Relaxed structures: I41/amd Mo2N(100) on I4/mmm WSi2(101)

2 cells of Mo2N(100) on 5 of WSi2(101), with [010] along [10-1]; the film is strained by +1.2% and −1.0% in the plane and −0.1% along its normal. The learned potential PET-MAD placed the film on the substrate, for up to three pairs of terminations. DFT then relaxed up to 6 Å on each side of the interface, with the rest of the substrate held and the rest of the film rigid, and the same atoms of each slab alone.

The strained slab of I41/amd Mo2N(100) alone (48 Mo and 24 N atoms), relaxed in r2SCAN+rVV10:
72
Lattice="0 8.4275 0 -8.009 4.2138 0 0 0 25.6" pbc="T T F"
N -3.68 3 7.357
N -5.967 5.118 7.356
N -3.68 7.213 7.357
N -5.967 9.332 7.356
Mo -0.006 0.898 7.613
Mo -1.631 3.006 7.613
Mo -3.858 5.111 7.614
Mo -0.006 5.112 7.613
Mo -5.789 7.221 7.613
Mo -1.631 7.22 7.613
Mo -3.859 9.325 7.614
Mo -5.789 11.435 7.613
Mo -3.877 2.992 9.581
N -1.779 2.996 9.608
N -7.867 5.123 9.609
Mo -5.77 5.126 9.581
Mo -3.877 7.206 9.581
N -1.779 7.21 9.608
N -7.868 9.336 9.609
Mo -5.77 9.34 9.581
Mo -1.996 5.106 9.686
Mo -7.651 7.226 9.686
Mo -1.995 9.32 9.686
Mo -7.651 11.44 9.686
N -3.849 3.014 11.705
N -5.8 5.104 11.706
N -3.849 7.228 11.705
N -5.8 9.318 11.706
Mo -1.763 3.009 11.782
Mo -7.885 5.109 11.781
Mo -3.7 5.121 11.777
Mo -5.948 7.211 11.778
Mo -1.763 7.223 11.782
Mo -7.885 9.323 11.781
Mo -3.7 9.334 11.777
Mo -5.948 11.425 11.778
Mo -3.839 3.014 13.823
Mo -5.804 5.103 13.827
Mo -1.969 5.111 13.831
Mo -7.676 7.223 13.833
Mo -3.839 7.227 13.823
Mo -5.804 9.317 13.827
Mo -1.969 9.325 13.831
Mo -7.676 11.437 13.833
N -1.752 3.002 13.923
N -7.897 5.116 13.921
N -1.752 7.215 13.923
N -7.897 9.33 13.921
N -3.912 3.003 15.931
N -5.746 5.113 15.933
Mo -3.6 5.11 15.942
Mo -6.051 7.219 15.944
N -3.912 7.216 15.931
N -5.746 9.327 15.933
Mo -3.6 9.324 15.942
Mo -6.051 11.433 15.944
Mo -1.77 2.998 16.069
Mo -7.885 5.116 16.066
Mo -1.77 7.212 16.069
Mo -7.885 9.33 16.066
Mo -3.971 3.007 17.918
Mo -5.671 5.113 17.918
Mo -3.971 7.221 17.918
Mo -5.671 9.326 17.918
Mo -1.759 5.114 18.017
Mo -7.878 7.221 18.016
Mo -1.759 9.328 18.017
Mo -7.878 11.435 18.016
N -1.978 3.005 18.31
N -7.666 5.112 18.31
N -1.978 7.218 18.31
N -7.666 9.325 18.31
